Relaxed structures: amorphous Ga64In29Sn7 oxide

A learned potential made each cell by melting and quenching, and DFT then relaxed it at 0 K.

A cell of the glass, with its volume free (Ga25In11O60Sn3), relaxed in r2SCAN+rVV10:
99
Lattice="10.7555 0 0 0 10.7555 0 0 0 10.7555" pbc="T T T"
Sn 8.143 2.894 0.006
O 9.807 1.791 0.059
In 2.571 1.301 0.237
O 5.054 7.458 0.236
O 0.601 5.173 0.394
O 2.4 7.326 0.501
Ga 1.811 9.072 0.516
O 6.62 4.18 0.572
O 6.905 1.528 0.713
O 3.899 4.549 0.888
Ga 7.359 10.498 0.908
In 6.737 6.261 1.023
O 8.794 6.833 1.188
O 5.586 9.969 1.18
Ga 9.538 8.604 1.29
O 1.262 10.617 1.444
O 9.144 3.714 1.603
Ga 9.909 5.43 1.567
In 5.289 3.033 1.74
O 3.993 1.377 1.849
O 1.631 2.627 1.788
Ga 3.873 7.291 1.762
In 10.614 1.527 1.923
In 2.046 4.715 1.983
O 3.218 9.066 2.239
O 8.037 9.328 2.228
O 5.452 6.513 2.645
Ga 4.505 10.472 2.623
O 0.03 8.551 2.722
O 0.243 5.215 3.029
O 8.891 1.399 3.115
O 2.892 6.31 3.088
Ga 8.32 3.354 3.285
O 3.925 3.748 3.325
Ga 1.639 9.87 3.289
O 6.538 2.895 3.462
O 7.998 5.19 3.507
In 2.691 2.098 3.701
O 5.958 0.018 3.809
O 0.687 0.76 3.821
Ga 4.388 5.466 3.794
O 3.215 0.104 4.094
In 7.427 9.336 4.208
Ga 10.417 8.139 4.509
Ga 6.342 1.619 4.737
Ga 10.708 4.58 4.717
O 1.452 3.387 4.775
Sn 9.746 0.93 4.925
O 9.388 3.267 4.855
O 1.282 8.938 4.914
O 9.33 9.652 5.011
Ga 7.228 5.565 5.079
O 7.276 7.422 5.061
O 4.203 8.427 5.127
O 5.238 5.662 5.42
O 10.35 6.481 5.408
O 4.756 1.902 5.625
O 7.832 1.293 5.845
Ga 2.573 8.22 5.939
Ga 5.703 7.777 5.961
In 4.31 10.532 6.02
O 6.306 9.595 6.194
O 2.266 6.494 6.406
O 10.605 1.623 6.619
Ga 1.405 2.806 6.556
O 7.621 4.683 6.682
O 0.123 4.262 6.894
O 2.503 1.259 7.031
O 3.017 3.752 7.023
Ga 0.551 6.045 6.976
In 8.959 2.936 7.116
In 3.965 5.598 7.237
O 2.912 9.42 7.311
Sn 4.235 2.316 7.663
O 5.528 7.061 7.654
In 7.23 10.596 7.775
O 5.265 0.685 7.918
O 8.385 8.512 8.073
Ga 1.748 10.64 8.109
O 0.007 9.91 8.215
Ga 7.005 4.919 8.436
O 8.561 1.181 8.53
O 5.252 4.215 8.452
O 0.254 6.85 8.568
Ga 6.837 7.804 8.799
Ga 10.001 8.401 8.932
O 8.351 3.771 9.003
O 2.813 5.586 9.076
O 6.267 9.437 9.376
Ga 10.013 0.472 9.5
O 1.135 0.977 9.501
O 3.654 2.502 9.644
O 7.28 6.27 9.644
Ga 3.888 4.331 9.877
Ga 1.392 6.38 10.022
O 3.1 9.973 10.181
Ga 4.785 9.228 10.439
O 0.126 8.328 10.638
O 8.927 9.968 10.684

A cell of the glass, with its volume free (Ga25In11O60Sn3), relaxed in r2SCAN+rVV10:
99
Lattice="10.6977 0 0 0 10.6977 0 0 0 10.6977" pbc="T T T"
Ga 8.481 8.99 0.042
O 0.82 2.902 0.122
In 8.137 5.335 0.372
O 2.538 10.118 0.547
O 10.242 8.731 0.569
Ga 10.685 6.869 0.666
Ga 6.402 2.459 0.763
O 8.132 3.248 0.878
O 5.812 0.667 1.059
O 8.384 10.511 1.134
O 1.181 5.523 1.226
O 3.95 7.055 1.393
O 9.214 6.435 1.813
Ga 1.139 2.633 1.921
O 10.27 1.476 1.999
O 6.692 5.929 2.233
O 2.736 1.756 2.289
O 5.722 3.324 2.27
Ga 2.486 6.225 2.257
O 6.722 8.52 2.312
Ga 5.386 7.241 2.494
Ga 9.709 10.294 2.494
In 2.373 10.332 2.564
In 6.582 10.546 2.724
Ga 8.103 7.291 3.021
O 2.951 4.812 3.301
O 1.953 7.711 3.273
O 0.513 3.556 3.394
Ga 6.629 4.46 3.371
O 9.293 8.653 3.474
O 0.581 10.088 3.458
In 4.076 2.903 3.558
O 8.335 0.6 3.657
In 9.427 2.53 3.703
O 5.386 1.198 3.944
O 8.31 4.193 4.012
O 3.583 9.708 4.093
Ga 0.301 8.229 4.153
O 4.85 7.331 4.257
O 5.421 4.169 4.737
Sn 1.537 4.692 4.784
O 0.06 6.388 4.822
O 7.526 6.778 4.767
Ga 3.107 7.992 4.833
O 6.485 9.684 5.115
Ga 4.807 10.638 5.104
O 2.714 3.068 5.268
Sn 8.136 0.23 5.63
Ga 6.141 7.755 5.628
O 9.3 1.903 5.732
In 8.907 5.373 5.666
O 2.639 6.257 5.718
O 1.282 8.646 5.782
O 0.027 4.217 6.117
O 9.454 9.682 6.339
Ga 5.731 4.359 6.481
O 4.126 8.391 6.533
O 4.13 0.491 6.675
O 1.03 1.04 6.993
Ga 10.614 2.568 7.004
O 7.491 4.089 6.974
O 5.461 6.157 6.953
In 0.597 6.918 7.025
O 7.07 1.02 7.144
In 3.027 2.236 7.122
Ga 0.739 9.924 7.1
Ga 3.613 6.661 7.311
O 9.223 6.695 7.256
O 6.95 8.231 7.361
O 4.564 3.636 7.701
Ga 8.856 8.507 7.694
Ga 3.887 9.766 7.862
Ga 7.814 2.599 7.984
O 1.377 3.254 8.224
O 2.06 6.203 8.264
O 10.646 8.642 8.34
O 2.181 9.534 8.382
O 9.538 2.541 8.557
Ga 6.768 0.124 8.796
Sn 6.361 6.919 8.762
O 3.014 1.358 9.045
O 4.437 7.43 9.012
O 8.241 9.755 9.064
O 5.143 10.131 9.181
Ga 1.279 1.724 9.375
Ga 4.711 4.138 9.497
O 7.277 1.73 9.63
O 6.37 5.099 9.631
In 1.187 4.753 9.755
O 0.159 0.37 9.875
O 10.002 5.702 10.005
Ga 1.076 9.356 10.001
O 3.303 5.042 10.217
Ga 3.269 6.903 10.324
O 7.551 7.41 10.306
O 4.87 2.672 10.481
O 1.641 7.65 10.551
In 4.071 0.702 10.653
In 9.321 1.656 10.671

A cell of the glass, with its volume free (Ga26In12O61Sn2), relaxed in r2SCAN+rVV10:
101
Lattice="10.7516 0 0 0 10.7516 0 0 0 10.7516" pbc="T T T"
In 1.053 0.586 0.073
In 4.386 2.857 0.067
O 4.326 0.747 0.157
O 0.07 7.37 0.24
O 7.539 10.504 0.351
O 5.298 8.941 0.497
O 6.401 2.271 0.712
Ga 0.176 3.184 0.714
O 10.295 9.907 0.908
Ga 5.906 0.389 1.041
O 7.981 7.965 1.034
O 7.298 5.076 1.182
O 2.305 9.822 1.223
O 3.822 6.574 1.306
Ga 10.697 5.885 1.386
Ga 0.837 8.619 1.491
Ga 8.618 9.649 1.665
O 1.085 4.487 1.793
O 3.784 3.782 1.856
O 9.53 3.207 1.959
Sn 7.496 3.165 2.128
Ga 2.686 5.33 2.191
Ga 7.76 6.558 2.242
O 0.853 1.353 2.262
O 1.293 7.008 2.333
In 4.827 8.17 2.328
O 5.954 10.252 2.737
O 9.47 6.124 2.839
Ga 1.995 0.01 2.876
O 8.281 1.298 2.904
Ga 10.092 1.961 3.312
O 5.852 2.309 3.338
O 6.473 7.263 3.376
O 0.812 9.355 3.376
Ga 4.295 3.246 3.548
O 8.621 9.271 3.491
Ga 6.743 0.806 3.847
O 7.68 4.279 3.785
O 3.641 7.876 3.961
O 2.46 5.437 4.074
O 3.248 10.72 4.187
O 4.993 4.786 4.287
Ga 9.406 4.902 4.389
In 1.21 7.273 4.405
O 2.849 2.644 4.482
Ga 10.09 9.777 4.471
O 10.409 3.334 4.571
In 6.889 8.765 4.792
O 10.276 0.788 4.861
Ga 3.891 6.062 5.208
Ga 6.569 4.993 5.27
O 7.15 0.097 5.441
O 0.09 5.803 5.435
Ga 3.394 9.107 5.357
In 1.481 4.028 5.457
Ga 2.78 1.152 5.671
O 10.593 8.513 5.662
O 8.281 5.494 5.821
O 5.502 6.38 6.131
O 2.632 7.36 6.115
O 5.09 9.176 6.071
O 2.266 10.172 6.433
O 4.433 1.509 6.492
Ga 10.437 1.615 6.544
In 9.34 7.133 6.544
O 1.445 2.152 6.616
O 3.242 4.725 6.636
O 7.616 8.264 6.636
O 6.187 3.645 6.651
In 5.888 0.13 7.114
Ga 4.392 3.304 7.079
O 9.312 2.942 7.296
O 10.279 0.171 7.729
Ga 7.475 2.916 7.699
In 5.776 7.698 7.661
Ga 1.024 9.808 7.732
O 0.857 4.477 7.882
In 2.1 6.54 7.956
O 0.614 8.059 8.237
O 7.208 1.236 8.315
O 9.332 6.357 8.474
O 3.736 2.877 8.749
Sn 9.774 4.436 8.687
O 5.743 9.572 8.778
Ga 2.106 3.673 9.047
O 3.812 7.565 8.952
O 7.818 4.082 9.11
O 8.628 9.044 9.268
O 1.987 10.316 9.266
In 8.824 0.39 9.379
O 6.592 6.972 9.502
Ga 9.951 7.809 9.475
O 2.4 5.414 9.716
In 3.849 9.655 9.89
O 5.107 4.742 10.055
Ga 6.851 5.267 10.147
O 10.118 1.765 10.244
Ga 3.996 6.204 10.263
Ga 6.974 8.684 10.258
O 1.797 2.625 10.561
O 10.212 4.697 10.581

A cell of the glass, with its volume free (Ga25In11O60Sn3), relaxed in r2SCAN+rVV10:
99
Lattice="10.683 0 0 0 10.683 0 0 0 10.683" pbc="T T T"
O 8.868 9.064 0.037
In 1.625 5.33 0.121
O 2.695 9.977 0.055
In 0.507 2.261 0.246
O 6.345 6.529 0.44
Ga 4.302 0.045 0.516
Ga 7.651 2.392 0.584
In 4.356 2.947 0.577
Ga 7.305 9.961 0.684
O 3.576 4.835 0.981
O 3.852 7.74 1.184
In 10.111 7.873 1.262
O 9.285 2.166 1.424
O 8.732 4.778 1.402
Ga 4.741 6.141 1.441
O 0.959 3.873 1.502
O 6.184 2.566 1.64
O 5.546 10 1.641
O 0.796 0.843 1.776
Ga 7.498 6.043 1.83
O 1.006 6.674 1.755
O 3.82 1.326 1.923
O 7.805 0.072 2.336
O 8.406 7.45 2.493
Sn 9.696 0.465 2.694
O 5.99 5.479 2.734
Ga 2.285 0.909 2.832
In 9.963 3.76 2.781
In 4.221 8.82 2.96
O 10.339 9.27 2.971
In 5.925 1.115 3.203
O 2.423 9.812 3.246
In 1.549 6.147 3.676
O 3.548 7.026 3.825
O 10.062 1.958 4.013
O 4.948 2.961 4.108
O 10.225 5.327 4.058
Ga 6.092 4.424 4.303
In 9.288 7.754 4.35
O 5.233 10.058 4.258
O 2.196 1.751 4.502
Ga 1.467 9.254 4.703
O 7.769 3.761 4.825
O 2.219 4.607 4.851
O 7.026 1.054 5.036
Ga 3.364 3.149 4.977
O 0.647 7.635 4.963
O 8.491 9.437 5.234
Ga 0.516 1.655 5.494
O 5.462 5.643 5.49
Ga 4.144 7.067 5.584
O 0.496 10.474 5.723
O 8.303 6.572 5.768
O 2.952 8.843 5.823
Sn 6.548 9.879 5.783
In 9.502 4.92 5.983
Ga 7.793 2.331 6.121
O 5.692 8.051 6.17
O 9.418 1.372 6.703
O 0.616 3.118 6.673
Ga 6.731 6.58 6.683
Ga 9.464 10.134 6.724
O 3.481 3.502 6.799
Ga 1.876 4.675 6.801
O 3.094 6.334 6.974
O 0.389 5.77 7.091
Ga 3.391 10.107 7.063
O 5.149 10.492 7.193
O 8.589 3.715 7.438
O 6.554 2.147 7.601
In 1.275 7.57 7.609
O 7.7 10.133 7.55
O 2.675 1.037 7.709
O 10.17 8.765 7.837
O 5.959 5.433 7.984
Ga 10.107 2.575 8.083
Ga 4.081 5.446 8.42
O 7.458 7.397 8.368
O 2.386 9.229 8.412
Ga 3.252 2.704 8.492
Ga 6.543 3.759 8.47
Sn 6.368 0.412 8.711
O 2.392 4.566 8.826
Ga 8.988 8.095 9.082
Ga 1.863 0.279 9.249
O 0.15 1.064 9.179
O 4.757 3.679 9.265
O 4.319 7.122 9.292
O 10.379 3.732 9.59
Ga 6.09 7.534 9.576
O 1.523 7.158 9.773
O 4.891 1.156 9.882
O 6.111 9.364 9.911
O 7.542 3.788 10.015
O 9.544 6.603 10.125
O 2.505 2.091 10.155
Ga 9.056 4.856 10.211
Ga 2.993 8.183 10.176
O 7.618 0.841 10.261

A cell of the glass, with its volume free (Ga26In12O63Sn3), relaxed in r2SCAN+rVV10:
104
Lattice="10.9185 0 0 0 10.9185 0 0 0 10.9185" pbc="T T T"
O 5.84 5.365 0.204
Ga 6.447 9.688 0.479
O 10.792 7.051 0.739
Ga 2.038 2.956 0.781
O 8.173 10.109 0.934
Ga 7.495 5.584 1.018
Sn 9.561 8.666 0.956
O 9.9 1.101 1.073
Ga 4.584 4.366 1.135
O 4.934 2.518 1.216
O 0.579 9.613 1.204
O 7.914 7.366 1.342
O 2.247 1.185 1.471
Ga 1.738 8.049 1.484
Ga 4.141 0.801 1.638
In 10.792 5.216 1.731
O 5.565 10.475 1.889
O 1.64 3.965 2.298
O 2.959 9.113 2.466
O 7.064 4.917 2.679
O 4.108 5.11 2.716
Ga 9.653 1.678 2.76
O 10.102 3.524 2.787
O 1.363 6.79 2.842
O 9.514 8.782 2.95
In 1.644 10.697 3.03
Ga 8.159 7.453 3.287
O 9.496 6.038 3.401
O 3.71 0.417 3.549
In 4.855 9.338 3.464
O 8.037 2.044 3.572
O 0.357 1.345 3.72
Ga 2.526 5.555 3.674
O 6.313 7.665 3.721
Ga 0.895 3.144 3.942
In 8.492 4.148 4.081
In 5.62 5.661 4.097
In 10.763 7.724 4.242
O 6.704 10.305 4.634
O 1.184 4.79 4.749
O 0.885 9.595 4.661
O 3.756 6.266 4.901
Ga 7.448 1.01 5.007
Ga 3.832 1.411 5.062
O 2.539 2.71 5.099
O 8.58 7.772 5.191
O 5.549 1.932 5.296
O 9.251 0.583 5.512
O 6.881 4.589 5.456
O 4.803 8.827 5.503
O 9.957 3.636 5.632
Sn 6.914 8.661 5.752
Ga 10.804 10.653 5.76
O 0.462 6.915 5.972
Ga 10.824 5.183 6.34
O 3.037 0.309 6.409
O 7.712 2.003 6.683
Ga 2.624 3.62 6.729
O 6.262 6.947 6.673
Ga 3.724 9.584 6.725
Ga 9.606 2.135 6.756
Sn 6.076 3.196 6.81
O 0.385 1.162 6.885
O 4.343 4.309 6.87
In 4.152 6.552 6.866
O 2.711 8.169 7.202
O 10.552 9.383 7.182
Ga 0.884 8.029 7.362
O 1.276 4.655 7.533
O 7.585 9.781 7.455
O 9.42 5.773 7.598
Ga 7.577 5.951 7.551
Ga 1.932 0.838 7.863
O 5.488 1.68 8.154
O 4.791 9.723 8.216
Ga 6.247 10.855 8.201
O 2.375 2.552 8.257
O 7.032 4.259 8.284
O 9.838 3.044 8.473
Ga 9.235 9.697 8.453
O 4.19 6.423 8.92
O 0.833 7.142 8.904
Ga 0.699 3.469 9.006
O 1.846 10.435 9.15
O 7.424 6.805 9.199
O 9.694 0.276 9.433
Ga 8.381 3.663 9.47
In 9.926 6.439 9.618
In 2.322 5.993 9.823
O 9.435 8.5 9.841
Ga 5.742 6.792 9.869
O 6.778 0.024 9.975
In 3.596 9.388 9.961
In 5.511 1.88 10.218
O 0.57 4.874 10.303
O 0.916 2.296 10.421
O 7.577 2.403 10.534
In 0.61 0.305 10.727
O 4.134 0.35 10.701
O 5.385 8.394 10.723
Ga 8.492 0.772 10.781
O 8.852 4.922 10.826
O 3.179 4.207 10.853
O 2.719 7.731 10.915

A cell of the glass, with its volume free (Ga26In12O63Sn3), relaxed in r2SCAN+rVV10:
104
Lattice="10.7795 0 0 0 10.7795 0 0 0 10.7795" pbc="T T T"
O 7.684 7.51 0.028
Ga 9.526 3.451 0.189
O 2.67 4.999 0.313
In 7.024 5.499 0.321
O 9.138 5.199 0.44
O 6.799 3.408 0.517
Ga 0.79 1.557 0.551
Ga 3.501 6.644 0.587
O 4.132 0.321 0.72
In 6.087 10.597 0.796
O 9.609 1.753 1.079
Ga 10.38 6.669 1.14
O 8.191 9.95 1.188
O 0.693 8.394 1.294
O 1.366 0.106 1.609
Ga 1.745 4.255 1.701
O 5.599 8.832 1.847
Sn 7.516 8.123 1.954
Ga 6.173 2.801 2.153
O 6.65 6.283 2.222
O 6.814 1.106 2.347
O 1.298 2.581 2.26
O 0.64 5.627 2.288
O 3.202 7.202 2.35
In 3.083 0.965 2.389
O 9.256 7.299 2.483
O 4.391 2.607 2.585
In 8.811 0.638 2.796
Ga 0.939 9.424 2.804
O 2.78 4.593 3.309
Sn 4.384 8.498 3.398
Ga 1.913 6.318 3.513
O 2.721 9.737 3.517
O 6.808 3.679 3.646
O 10.033 9.816 3.553
O 7.54 8.489 4.011
Ga 0.882 2.592 4.112
In 6.87 5.735 4.143
O 10.274 1.471 4.186
O 0.714 7.806 4.159
Ga 3.767 3.258 4.261
Ga 9.478 7.992 4.282
O 2.537 1.749 4.387
O 5.054 10.108 4.421
O 5.18 7.085 4.582
O 7.941 0.462 4.878
O 8.758 6.173 5.113
O 0.652 4.176 5.167
O 2.612 6.549 5.248
Ga 6.777 9.791 5.159
In 6.923 2.294 5.285
Ga 10.047 0.02 5.397
O 4.887 2.093 5.449
In 3.232 10.76 5.54
Ga 9.719 4.675 5.624
O 8.767 3.101 5.681
O 3.442 4.231 5.942
Ga 4.379 6.055 5.923
O 9.296 9.06 5.916
O 1.032 10.069 5.891
O 6.08 5.096 6.03
Ga 1.515 8.138 5.957
Ga 1.824 5.162 6.465
O 3.213 8.86 6.513
O 0.605 6.652 6.777
O 6.197 9.771 6.885
O 2.426 1.238 7.105
O 10.166 0.94 7.176
In 3.99 2.609 7.28
In 7.53 5.777 7.338
Ga 9.094 2.474 7.465
O 9.361 4.569 7.526
O 7.199 1.926 7.567
O 3.735 6.336 7.664
Ga 9.457 8.785 7.691
Ga 1.076 0.079 7.77
O 1.346 4.454 8.163
O 6.067 7.112 8.209
O 8.771 7.17 8.247
Ga 6.421 0.151 8.282
In 4.132 8.443 8.347
O 0.401 9.05 8.261
O 4.841 1.188 8.58
In 10.584 5.897 8.595
O 8.259 9.752 8.764
O 4.007 3.839 8.931
O 6.68 4.583 8.937
Ga 4.919 5.475 8.874
O 2.536 10.125 9.048
Ga 7.117 8.247 9.244
O 8.922 2.609 9.392
Ga 6.951 2.768 9.436
O 5.658 9.473 9.53
Ga 2.241 3.81 9.672
Ga 3.553 0.7 9.798
O 0.233 0.175 9.991
O 6.975 0.959 10.019
O 2.94 7.862 10.109
O 0.183 7.048 10.178
Sn 1.197 8.926 10.189
In 8.979 0.326 10.261
O 2.373 2.015 10.273
O 5.078 6.148 10.592
O 0.568 3.534 10.778
